Relaxed surfaces of NaScS2O8 (C2/m)

Miller indices refer to the conventional cell with roughly a = 8.1 Å, b = 5.3 Å, c = 7.1 Å, beta = 91.5°. A slab's termination, or an adsorbate's site, needn't be the most stable one. Unless it was free, the lattice is the bulk crystal's, which may come from another functional.

A (001) slab (4 Na, 32 O, 8 S and 4 Sc atoms), relaxed in r2SCAN+rVV10:
48
Lattice="5.302 0 0 0 8.1599 0 0 0 28.9408" pbc="T T F"
Na 0 7.98 7.753
O 2.651 6.867 7.901
O 0 2.059 8.04
S 0 2.873 9.233
O 1.201 3.743 9.29
O 4.101 3.743 9.29
S 2.651 7.186 9.315
O 1.438 7.995 9.631
O 3.864 7.995 9.631
O 2.651 6.018 10.211
O 0 2.059 10.483
Sc 2.651 4.039 10.743
Sc 0 0.154 11.157
O 2.651 2.099 11.453
O 0 6.295 11.466
O 1.214 4.4 12.283
O 4.088 4.4 12.283
S 0 5.235 12.503
O 1.445 0.406 12.648
O 3.857 0.406 12.648
S 2.651 1.299 12.705
O 0 5.767 13.848
O 2.651 2.092 13.898
Na 2.651 4.389 14.323
Na 0 8.014 14.618
O 0 2.151 15.043
O 2.651 6.636 15.093
S 0 2.945 16.236
O 1.206 3.837 16.293
O 4.096 3.837 16.293
S 2.651 7.168 16.438
O 1.437 8.003 16.658
O 3.865 8.003 16.658
O 0 2.144 17.488
O 2.651 6.108 17.475
Sc 2.651 4.089 17.783
Sc 0 0.204 18.198
O 2.651 2.184 18.458
O 0 6.385 18.73
O 1.213 4.408 19.31
O 4.089 4.408 19.31
S 0 5.217 19.626
O 1.45 0.5 19.65
O 3.852 0.5 19.65
S 2.651 1.37 19.708
O 2.651 2.184 20.901
O 0 5.536 21.04
Na 2.651 4.423 21.188

A (11-2) slab (4 Na, 32 O, 8 S and 4 Sc atoms), relaxed in r2SCAN+rVV10 with the first 22 atoms held:
48
Lattice="4.8656 0 0 -0.9804 11.2943 0 0 0 27.2575" pbc="T T F"
O 1.399 5.778 11.517
O 2.892 10.894 11.717
S 2.484 0.111 11.94
O 2.254 7.97 11.968
Na 1.977 3.483 12.247
Sc 3.919 9.13 12.247
O 0.719 10.29 12.526
S 1.47 6.854 12.554
O 0.081 7.366 12.777
O 2.555 1.188 12.977
O 3.906 4.105 13.479
O 2.025 6.343 13.778
O 3.376 9.26 14.28
O 0.984 3.082 14.48
O 0.346 0.158 14.732
S 4.46 3.594 14.703
Sc 2.011 1.318 15.01
Na 3.954 6.965 15.01
O 3.676 2.478 15.289
S 3.447 10.337 15.318
O 2.058 10.849 15.541
O -0.334 4.67 15.741
O 3.958 8.733 7.997
O 3.12 4.438 8.12
O 3.983 2.269 8.929
O 0.855 7.329 8.928
S 3.9 3.693 9.148
S -0.461 7.991 9.136
O 0.406 4.269 9.228
Na 4.841 0.151 9.433
Sc 1.924 5.617 9.471
O 3.475 6.922 9.583
O -0.32 8.95 10.301
O 3.177 4.042 10.419
O 1.92 0.626 10.713
O 4.011 9.822 16.544
O 2.753 6.406 16.838
O 1.385 1.499 16.956
O 2.455 3.526 17.675
Sc 4.006 4.831 17.786
Na 1.089 10.298 17.825
O 0.659 6.179 18.03
S 1.526 2.457 18.121
S 2.03 6.755 18.109
O 0.21 3.119 18.329
O 1.948 8.179 18.328
O 2.81 6.011 19.138
O 1.972 1.715 19.261

A (101) slab (4 Na, 32 O, 8 S and 4 Sc atoms), relaxed in r2SCAN+rVV10 with the first 16 atoms held:
48
Lattice="5.302 0 0 0 10.8263 0 0 0 24.94" pbc="T T F"
S 2.651 4.966 10.639
Na 2.651 1.509 11.147
Sc 0 6.922 11.147
S 2.651 8.877 11.655
O 2.651 5.002 12.122
O 1.442 8.122 12.111
O 3.86 8.122 12.111
O 2.651 10.209 12.199
O 0 0.529 12.741
O 1.209 2.616 12.829
O 4.093 2.616 12.829
O 0 5.736 12.818
S 0 1.861 13.285
Sc 2.651 3.816 13.793
Na 0 9.229 13.793
S 0 5.771 14.301
O 1.208 8.657 7.488
O 4.094 8.657 7.488
O 0 6.556 7.592
O 0 2.181 7.767
S 0 7.94 7.988
Sc 2.651 9.824 8.419
Na 0 4.379 8.606
O 1.215 0.379 8.848
O 4.087 0.379 8.848
S 0 1.282 8.904
O 0 8.091 9.481
O 2.651 3.635 10.082
O 0 1.975 10.182
O 1.44 5.71 10.181
O 3.862 5.71 10.181
O 2.651 8.855 10.166
O 0 1.883 14.774
O 1.211 5.028 14.759
O 4.091 5.028 14.759
O 2.651 8.763 14.758
O 0 7.103 14.858
O 2.651 2.647 15.459
S 2.651 9.455 16.036
O 1.436 10.359 16.092
O 3.866 10.359 16.092
Na 2.651 6.359 16.334
Sc 0 0.914 16.521
S 2.651 2.798 16.952
O 2.651 8.557 17.173
O 2.651 4.182 17.348
O 1.443 2.081 17.452
O 3.859 2.081 17.452

A (001) slab (6 Na, 48 O, 12 S and 6 Sc atoms), relaxed in r2SCAN+rVV10 with the first 30 atoms held:
72
Lattice="5.302 0 0 0 8.1599 0 0 0 35.9612" pbc="T T F"
O 2.651 1.861 13.892
O 0 5.941 13.892
Na 0 0.082 14.47
Na 2.651 4.162 14.47
O 0 2.382 15.049
O 2.651 6.462 15.049
S 0 3.043 16.326
S 2.651 7.123 16.326
O 1.209 3.914 16.469
O 4.093 3.914 16.469
O 1.442 7.994 16.469
O 3.86 7.994 16.469
O 0 2.108 17.478
O 2.651 6.188 17.478
Sc 0 0.122 17.981
Sc 2.651 4.202 17.981
O 2.651 2.216 18.483
O 0 6.296 18.483
O 1.442 0.411 19.492
O 3.86 0.411 19.492
O 1.209 4.491 19.492
O 4.093 4.491 19.492
S 2.651 1.281 19.636
S 0 5.361 19.636
O 2.651 1.943 20.912
O 0 6.023 20.912
Na 0 0.163 21.491
Na 2.651 4.243 21.491
O 0 2.464 22.069
O 2.651 6.544 22.069
Na 0 8.126 7.663
O 2.651 6.704 7.854
O 0 2.184 8.071
S 2.651 7.126 9.236
S 0 2.912 9.322
O 1.2 3.776 9.44
O 4.102 3.776 9.44
O 1.438 7.964 9.493
O 3.864 7.964 9.493
O 2.651 6.047 10.237
O 0 2.003 10.502
Sc 2.651 4.096 10.883
Sc 0 0.05 11.031
O 2.651 2.113 11.463
O 0 6.221 11.458
O 1.448 0.313 12.501
O 3.854 0.313 12.501
O 1.216 4.42 12.452
O 4.086 4.42 12.452
S 2.651 1.195 12.624
S 0 5.276 12.61
S 0 3.13 23.337
S 2.651 7.209 23.351
O 1.203 4.012 23.46
O 4.099 4.012 23.46
O 1.435 8.065 23.509
O 3.867 8.065 23.509
O 0 2.212 24.498
O 2.651 6.264 24.503
Sc 2.651 4.274 24.931
Sc 0 0.228 25.078
O 2.651 2.322 25.459
O 0 6.438 25.724
O 1.451 0.549 26.522
O 3.851 0.549 26.522
O 1.213 4.52 26.468
O 4.089 4.52 26.468
S 2.651 1.413 26.639
S 0 5.358 26.725
O 2.651 2.141 27.89
O 0 5.781 28.107
Na 2.651 4.359 28.298
